Relaxed crystal structures

Ta4TlTe2 (I4/mmm), relaxed in r2SCAN:
{"group": "I4/mmm", "cell": {"a": 3.446, "c": 27.848}, "sites": [["Tl", "2a", 0, 0, 0], ["Te", "4e", 0, 0, 0.3884], ["Ta", "4e", 0, 0, 0.167], ["Ta", "4e", 0, 0, 0.2777]]}

Ta4TlTe2 (I4/mmm), relaxed in r2SCAN:
{"group": "I4/mmm", "cell": {"a": 3.439, "c": 29.109}, "sites": [["Tl", "2a", 0, 0, 0], ["Te", "4e", 0, 0, 0.1176], ["Ta", "4e", 0, 0, 0.3296], ["Ta", "4e", 0, 0, 0.2235]]}

Ta4HgTe2 (I4/mmm), relaxed in r2SCAN:
{"group": "I4/mmm", "cell": {"a": 3.45, "c": 29.637}, "sites": [["Hg", "2a", 0, 0, 0], ["Te", "4e", 0, 0, 0.1202], ["Ta", "4e", 0, 0, 0.3277], ["Ta", "4e", 0, 0, 0.224]]}

Ta2Te (P4/nmm), relaxed in r2SCAN:
{"group": "P4/nmm", "origin": 2, "cell": {"a": 3.456, "c": 11.148}, "sites": [["Ta", "2c", 0.25, 0.25, 0.069], ["Ta", "2c", 0.25, 0.25, 0.7939], ["Te", "2c", 0.25, 0.25, 0.3441]]}

Ta4HgTe2 (I4/mmm), relaxed in r2SCAN:
{"group": "I4/mmm", "cell": {"a": 3.461, "c": 26.914}, "sites": [["Hg", "2a", 0, 0, 0], ["Te", "4e", 0, 0, 0.3919], ["Ta", "4e", 0, 0, 0.1646], ["Ta", "4e", 0, 0, 0.2785]]}

Ba5Ta8Te9 (Cmmm), relaxed in r2SCAN:
{"group": "Cmmm", "cell": {"a": 4.926, "b": 56.783, "c": 4.924}, "sites": [["Ba", "2a", 0, 0, 0], ["Te", "2c", 0.5, 0, 0.5], ["Te", "4i", 0, 0.0627, 0], ["Ba", "4j", 0, 0.4377, 0.5], ["Ba", "4i", 0, 0.1247, 0], ["Te", "4j", 0, 0.3762, 0.5], ["Te", "4i", 0, 0.3168, 0], ["Te", "4j", 0, 0.183, 0.5], ["Ta", "4i", 0, 0.2095, 0], ["Ta", "4j", 0, 0.2901, 0.5], ["Ta", "4i", 0, 0.2634, 0], ["Ta", "4j", 0, 0.2365, 0.5]]}

KLiTa4Te3 (Cmcm), relaxed in r2SCAN:
{"group": "Cmcm", "cell": {"a": 4.892, "b": 36.945, "c": 4.891}, "sites": [["Ta", "4c", 0, 0.0208, 0.25], ["Ta", "4c", 0, 0.4791, 0.25], ["Ta", "4c", 0, 0.9377, 0.25], ["Ta", "4c", 0, 0.5621, 0.25], ["Te", "4c", 0, 0.1032, 0.25], ["Te", "4c", 0, 0.3964, 0.25], ["K", "4c", 0, 0.8177, 0.25], ["Te", "4c", 0, 0.709, 0.25], ["Li", "4c", 0, 0.25, 0.25]]}

NaLiTa4Te3 (Cmcm), relaxed in r2SCAN:
{"group": "Cmcm", "cell": {"a": 4.873, "b": 35.366, "c": 4.873}, "sites": [["Ta", "4c", 0, 0.0217, 0.25], ["Ta", "4c", 0, 0.4782, 0.25], ["Ta", "4c", 0, 0.9347, 0.25], ["Ta", "4c", 0, 0.565, 0.25], ["Te", "4c", 0, 0.1081, 0.25], ["Te", "4c", 0, 0.3915, 0.25], ["Na", "4c", 0, 0.8113, 0.25], ["Te", "4c", 0, 0.7081, 0.25], ["Li", "4c", 0, 0.25, 0.25]]}

KLiTa4Te3 (Cmcm), relaxed in r2SCAN:
{"group": "Cmcm", "cell": {"a": 4.887, "b": 74.586, "c": 4.886}, "sites": [["Te", "4c", 0, 0.0235, 0.25], ["Te", "4c", 0, 0.4767, 0.25], ["Ta", "4c", 0, 0.9559, 0.25], ["Ta", "4c", 0, 0.5441, 0.25], ["Ta", "4c", 0, 0.0646, 0.25], ["Ta", "4c", 0, 0.4354, 0.25], ["Ta", "4c", 0, 0.9148, 0.25], ["Ta", "4c", 0, 0.5852, 0.25], ["Ta", "4c", 0, 0.1058, 0.25], ["Ta", "4c", 0, 0.3943, 0.25], ["Te", "4c", 0, 0.8739, 0.25], ["Te", "4c", 0, 0.6261, 0.25], ["K", "4c", 0, 0.1652, 0.25], ["Te", "4c", 0, 0.3215, 0.25], ["Li", "4c", 0, 0.8012, 0.25], ["Li", "4c", 0, 0.6988, 0.25], ["Te", "4c", 0, 0.2191, 0.25], ["K", "4c", 0, 0.2671, 0.25]]}

KLiTa4Te3 (P4/mmm), relaxed in r2SCAN:
{"group": "P4/mmm", "cell": {"a": 4.899, "c": 36.989}, "sites": [["Ta", "2f", 0, 0.5, 0], ["Ta", "2g", 0, 0, 0.0404], ["Ta", "2h", 0.5, 0.5, 0.0402], ["Te", "4i", 0, 0.5, 0.0817], ["K", "2g", 0, 0, 0.1613], ["Te", "2h", 0.5, 0.5, 0.1869], ["Li", "4i", 0, 0.5, 0.2282], ["Te", "2g", 0, 0, 0.2688], ["K", "2h", 0.5, 0.5, 0.296], ["Te", "4i", 0, 0.5, 0.3755], ["Ta", "2g", 0, 0, 0.417], ["Ta", "2h", 0.5, 0.5, 0.4168], ["Ta", "4i", 0, 0.5, 0.4579], ["Ta", "1b", 0, 0, 0.5], ["Ta", "1d", 0.5, 0.5, 0.5]]}
